Relaxed surfaces of MgIn6N7Ni21 (R-3)

Miller indices refer to the conventional cell with roughly a = 14.3 Å, c = 6.6 Å. A slab's termination, or an adsorbate's site, needn't be the most stable one. Unless it was free, the lattice is the bulk crystal's, which may come from another functional.

A (21-31) slab (12 In, 2 Mg, 14 N and 42 Ni atoms), relaxed in RPBE with the first 35 atoms held:
70
Lattice="8.7311 0 0 1.754 12.2132 0 0 0 20.2168" pbc="T T F"
In 5.256 1.782 5.594
In 1.673 3.504 5.584
In 3.572 6.959 5.582
In 8.722 8.681 5.592
In 5.234 10.5 5.613
In 1.767 12.177 5.626
Mg 6.989 5.231 5.798
Ni 2.627 0.896 6.037
Ni 7.873 2.53 6.041
Ni 4.274 4.324 6.039
Ni 0.971 6.138 6.039
Ni 6.105 7.933 6.035
Ni 2.618 9.568 6.039
Ni 7.867 11.337 6.038
N 2.609 0.867 7.892
Ni 6.989 0.87 7.886
Ni 0.873 1.741 7.886
Ni 3.495 2.614 7.884
N 7.861 2.614 7.884
Ni 6.117 3.488 7.882
N 4.382 4.362 7.876
Ni 8.732 4.359 7.882
Ni 2.624 5.23 7.893
Ni 5.242 6.104 7.887
N 9.598 6.099 7.876
Ni 7.864 6.979 7.885
Ni 1.76 7.843 7.885
N 6.121 7.838 7.874
Ni 4.372 8.721 7.884
N 2.623 9.604 7.894
Ni 6.985 9.598 7.883
Ni 9.611 10.463 7.883
Ni 3.502 11.338 7.881
N 7.878 11.343 7.892
Ni 6.12 12.212 7.875
Ni 2.618 0.875 9.836
In 5.254 1.735 9.84
Ni 7.864 2.605 9.836
In 1.741 3.475 9.848
Ni 4.362 4.35 9.839
In 6.986 5.232 9.833
Ni 0.881 6.106 9.838
In 3.501 6.977 9.836
Ni 6.122 7.859 9.837
In 8.746 8.735 9.846
Ni 2.621 9.598 9.838
In 5.231 10.475 9.839
Ni 7.87 11.34 9.836
Mg 1.755 12.21 9.804
Ni 7.039 0.846 11.692
Ni 0.846 1.686 11.693
Ni 3.504 2.605 11.693
Ni 6.125 3.497 11.698
Ni 8.717 4.366 11.696
Ni 2.629 5.239 11.696
Ni 5.245 6.104 11.701
Ni 7.857 6.97 11.695
Ni 1.768 7.846 11.697
Ni 4.362 8.716 11.698
Ni 6.984 9.606 11.69
Ni 9.64 10.527 11.694
Ni 3.447 11.365 11.693
Ni 6.119 12.21 11.691
N 2.605 0.864 11.798
N 7.867 2.599 11.797
N 4.37 4.353 11.808
N 0.877 6.105 11.808
N 6.117 7.857 11.806
N 2.618 9.612 11.8
N 7.88 11.347 11.797

A (21-31) slab with O added as an adsorbate (12 In, 2 Mg, 14 N, 42 Ni and 1 O atoms), relaxed in RPBE with the first 35 atoms held:
71
Lattice="8.7311 0 0 1.754 12.2132 0 0 0 20.2168" pbc="T T F"
N 2.606 0.866 5.919
N 7.866 2.602 5.922
N 4.371 4.356 5.91
N 9.607 6.106 5.911
N 6.117 7.857 5.912
N 2.618 9.613 5.917
N 7.878 11.348 5.92
Ni 4.365 0 6.025
Ni 7.031 0.851 6.024
Ni 0.85 1.697 6.024
Ni 3.502 2.608 6.026
Ni 6.124 3.499 6.023
Ni 8.717 4.367 6.026
Ni 2.625 5.235 6.021
Ni 5.25 6.104 6.018
Ni 7.857 6.972 6.026
Ni 1.76 7.85 6.02
Ni 4.364 8.721 6.018
Ni 6.986 9.605 6.028
Ni 9.634 10.52 6.023
Ni 3.453 11.365 6.022
Mg 0 0 7.881
Ni 2.623 0.872 7.881
In 5.25 1.738 7.883
Ni 7.861 2.614 7.883
In 1.742 3.479 7.88
Ni 4.365 4.354 7.88
In 6.987 5.234 7.894
Ni 0.877 6.107 7.881
In 3.499 6.98 7.869
Ni 6.12 7.86 7.883
In 8.743 8.734 7.883
Ni 2.625 9.599 7.88
In 5.235 10.475 7.88
Ni 7.862 11.341 7.882
Ni 7.853 6.972 9.615
N 2.612 0.858 9.842
Ni 6.978 0.865 9.766
Ni 0.887 1.736 9.785
Ni 3.487 2.604 9.795
N 7.855 2.601 9.824
N 4.341 4.365 9.838
Ni 2.557 5.232 9.809
Ni 4.411 8.684 9.846
N 2.65 9.587 9.833
Ni 9.643 10.47 9.815
Ni 3.516 11.322 9.82
N 7.896 11.341 9.836
Ni 6.123 12.206 9.804
Ni 6.114 3.532 9.901
Ni 8.735 4.339 9.908
Ni 5.202 6.107 9.882
N 9.589 6.123 9.914
Ni 1.783 7.837 9.885
N 6.139 7.848 9.899
Ni 6.985 9.616 9.872
Ni 2.668 0.856 11.684
Ni 7.877 2.409 11.659
Ni 4.122 4.32 11.666
Ni 9.072 6.394 11.689
Ni 6.651 7.686 11.691
Ni 2.793 9.55 11.691
Ni 7.857 11.468 11.689
In 5.231 1.83 12.145
In 1.61 3.474 12.135
In 5.331 10.439 12.124
In 1.827 12.151 12.101
Mg 6.761 4.864 12.229
In 3.515 6.93 12.162
In 8.938 9.055 12.233
O 7.588 6.519 12.875

A (21-31) slab with O added as an adsorbate (12 In, 2 Mg, 14 N, 42 Ni and 1 O atoms), relaxed in RPBE with the first 35 atoms held:
71
Lattice="8.7311 0 0 1.754 12.2132 0 0 0 20.2168" pbc="T T F"
N 2.606 0.866 5.919
N 7.866 2.602 5.922
N 4.371 4.356 5.91
N 9.607 6.106 5.911
N 6.117 7.857 5.912
N 2.618 9.613 5.917
N 7.878 11.348 5.92
Ni 4.365 0 6.025
Ni 7.031 0.851 6.024
Ni 0.85 1.697 6.024
Ni 3.502 2.608 6.026
Ni 6.124 3.499 6.023
Ni 8.717 4.367 6.026
Ni 2.625 5.235 6.021
Ni 5.25 6.104 6.018
Ni 7.857 6.972 6.026
Ni 1.76 7.85 6.02
Ni 4.364 8.721 6.018
Ni 6.986 9.605 6.028
Ni 9.634 10.52 6.023
Ni 3.453 11.365 6.022
Mg 0 0 7.881
Ni 2.623 0.872 7.881
In 5.25 1.738 7.883
Ni 7.861 2.614 7.883
In 1.742 3.479 7.88
Ni 4.365 4.354 7.88
In 6.987 5.234 7.894
Ni 0.877 6.107 7.881
In 3.499 6.98 7.869
Ni 6.12 7.86 7.883
In 8.743 8.734 7.883
Ni 2.625 9.599 7.88
In 5.235 10.475 7.88
Ni 7.862 11.341 7.882
Ni 3.498 2.595 9.733
Ni 1.762 7.882 9.708
N 2.586 0.883 9.845
Ni 0.851 1.754 9.811
N 7.831 2.582 9.818
Ni 8.723 4.35 9.798
Ni 2.609 5.241 9.759
N 6.127 7.84 9.85
Ni 4.379 8.715 9.796
N 2.622 9.616 9.839
Ni 7 9.601 9.778
Ni 9.608 10.473 9.835
Ni 3.502 11.344 9.842
N 7.864 11.344 9.839
Ni 6.958 0.873 9.891
Ni 6.077 3.518 9.86
N 4.346 4.367 9.862
N 9.6 6.097 9.863
Ni 6.089 12.209 9.858
Ni 5.28 6.073 9.973
Ni 7.852 6.917 9.953
Ni 2.546 1.02 11.695
Ni 7.783 2.6 11.661
Ni 4.059 4.243 11.684
Ni 1.184 6.356 11.657
Ni 6.125 8.017 11.686
Ni 2.628 9.498 11.681
Ni 7.846 11.325 11.69
In 5.188 1.743 12.106
Mg 7.061 5.254 12.124
In 8.72 8.732 12.137
In 5.206 10.549 12.106
In 1.755 12.175 12.106
In 3.696 6.966 12.203
In 1.573 3.615 12.377
O 8.202 3.885 13.007

A (21-31) slab (12 In, 2 Mg, 14 N and 42 Ni atoms), relaxed in RPBE with the first 35 atoms held:
70
Lattice="8.7311 0 0 1.754 12.2132 0 0 0 20.2168" pbc="T T F"
N 2.606 0.866 5.919
N 7.866 2.602 5.922
N 4.371 4.356 5.91
N 9.607 6.106 5.911
N 6.117 7.857 5.912
N 2.618 9.613 5.917
N 7.878 11.348 5.92
Ni 4.365 0 6.025
Ni 7.031 0.851 6.024
Ni 0.85 1.697 6.024
Ni 3.502 2.608 6.026
Ni 6.124 3.499 6.023
Ni 8.717 4.367 6.026
Ni 2.625 5.235 6.021
Ni 5.25 6.104 6.018
Ni 7.857 6.972 6.026
Ni 1.76 7.85 6.02
Ni 4.364 8.721 6.018
Ni 6.986 9.605 6.028
Ni 9.634 10.52 6.023
Ni 3.453 11.365 6.022
Mg 0 0 7.881
Ni 2.623 0.872 7.881
In 5.25 1.738 7.883
Ni 7.861 2.614 7.883
In 1.742 3.479 7.88
Ni 4.365 4.354 7.88
In 6.987 5.234 7.894
Ni 0.877 6.107 7.881
In 3.499 6.98 7.869
Ni 6.12 7.86 7.883
In 8.743 8.734 7.883
Ni 2.625 9.599 7.88
In 5.235 10.475 7.88
Ni 7.862 11.341 7.882
Ni 4.364 0.004 9.842
N 2.605 0.867 9.841
Ni 6.975 0.865 9.79
Ni 0.875 1.739 9.805
Ni 3.492 2.607 9.796
N 7.862 2.599 9.834
N 4.366 4.359 9.848
Ni 2.623 5.234 9.769
N 0.88 6.107 9.848
Ni 1.756 7.859 9.796
N 6.118 7.857 9.844
Ni 4.369 8.728 9.803
N 2.622 9.611 9.84
Ni 6.998 9.608 9.795
Ni 9.609 10.461 9.84
Ni 3.503 11.34 9.837
N 7.878 11.346 9.846
Ni 6.118 3.503 9.872
Ni 8.718 4.366 9.884
Ni 5.257 6.101 9.878
Ni 7.86 6.967 9.872
Ni 2.623 0.917 11.69
Ni 7.867 2.492 11.673
Ni 4.227 4.316 11.679
Ni 1.016 6.153 11.68
Ni 6.107 7.976 11.679
Ni 2.625 9.552 11.689
Ni 7.865 11.341 11.693
Mg 6.988 5.232 11.922
In 5.248 1.786 12.127
In 1.65 3.505 12.143
In 3.592 6.964 12.144
In 8.728 8.683 12.129
In 5.229 10.517 12.114
In 1.772 12.166 12.103

A (21-31) slab with CO added as an adsorbate (1 C, 12 In, 2 Mg, 14 N, 42 Ni and 1 O atoms), relaxed in RPBE with the first 35 atoms held:
72
Lattice="8.7311 0 0 1.754 12.2132 0 0 0 20.2168" pbc="T T F"
N 2.606 0.866 5.919
N 7.866 2.602 5.922
N 4.371 4.356 5.91
N 9.607 6.106 5.911
N 6.117 7.857 5.912
N 2.618 9.613 5.917
N 7.878 11.348 5.92
Ni 4.365 0 6.025
Ni 7.031 0.851 6.024
Ni 0.85 1.697 6.024
Ni 3.502 2.608 6.026
Ni 6.124 3.499 6.023
Ni 8.717 4.367 6.026
Ni 2.625 5.235 6.021
Ni 5.25 6.104 6.018
Ni 7.857 6.972 6.026
Ni 1.76 7.85 6.02
Ni 4.364 8.721 6.018
Ni 6.986 9.605 6.028
Ni 9.634 10.52 6.023
Ni 3.453 11.365 6.022
Mg 0 0 7.881
Ni 2.623 0.872 7.881
In 5.25 1.738 7.883
Ni 7.861 2.614 7.883
In 1.742 3.479 7.88
Ni 4.365 4.354 7.88
In 6.987 5.234 7.894
Ni 0.877 6.107 7.881
In 3.499 6.98 7.869
Ni 6.12 7.86 7.883
In 8.743 8.734 7.883
Ni 2.625 9.599 7.88
In 5.235 10.475 7.88
Ni 7.862 11.341 7.882
Ni 4.364 0.004 9.826
N 2.606 0.856 9.829
Ni 6.982 0.866 9.769
Ni 0.877 1.726 9.781
Ni 3.49 2.605 9.778
N 7.861 2.598 9.829
N 4.351 4.362 9.83
Ni 5.248 6.104 9.831
N 6.114 7.861 9.836
Ni 4.362 8.728 9.783
N 2.615 9.593 9.836
Ni 6.996 9.619 9.776
Ni 9.613 10.464 9.814
Ni 3.491 11.331 9.832
N 7.88 11.352 9.835
Ni 6.113 3.496 9.861
Ni 8.717 4.352 9.93
Ni 2.6 5.245 9.865
N 9.589 6.102 9.888
Ni 7.852 6.98 9.914
Ni 1.744 7.836 9.907
Ni 2.644 0.867 11.68
Ni 7.879 2.445 11.663
Ni 4.265 4.303 11.665
Ni 6.102 8.02 11.665
Ni 2.651 9.564 11.688
Ni 7.865 11.419 11.685
Ni 9.558 6.093 11.803
Mg 6.903 5.207 11.893
In 5.248 1.802 12.132
In 1.713 3.393 12.065
In 3.625 6.957 12.11
In 8.707 8.819 12.061
In 5.24 10.525 12.115
In 1.787 12.15 12.1
C 9.436 6.056 13.56
O 9.351 6.026 14.722
